Relaxed structures: GaAs/AlAs on In0.3Ga0.7As(001)

Each layer is strained to the substrate's lattice, and an alloy is one quasirandom cell.

Bulk GaAs, strained in its (001) plane (GaAs), relaxed in r2SCAN+rVV10:
{"group": "I-4m2", "cell": {"a": 4.088, "c": 5.535}, "sites": [["As", "2d", 0, 0.5, 0.75], ["Ga", "2a", 0, 0, 0]]}

A superlattice of the two layers (6 Al, 12 As and 6 Ga atoms), relaxed in r2SCAN:
24
Lattice="4.0885 0 0 0 4.0885 0 0 0 33.2506" pbc="T T T"
Ga 0 0 0.686
As 2.044 0 2.072
Ga 2.044 2.044 3.457
As 0 2.044 4.842
Ga 0 0 6.228
As 2.044 0 7.613
Ga 2.044 2.044 8.998
As 0 2.044 10.382
Ga 0 0 11.767
As 2.044 0 13.15
Ga 2.044 2.044 14.536
As 0 2.044 15.926
Al 0 0 17.304
As 2.044 0 18.688
Al 2.044 2.044 20.074
As 0 2.044 21.46
Al 0 0 22.846
As 2.044 0 24.232
Al 2.044 2.044 25.618
As 0 2.044 27.005
Al 0 0 28.391
As 2.044 0 29.778
Al 2.044 2.044 31.164
As 0 2.044 32.544
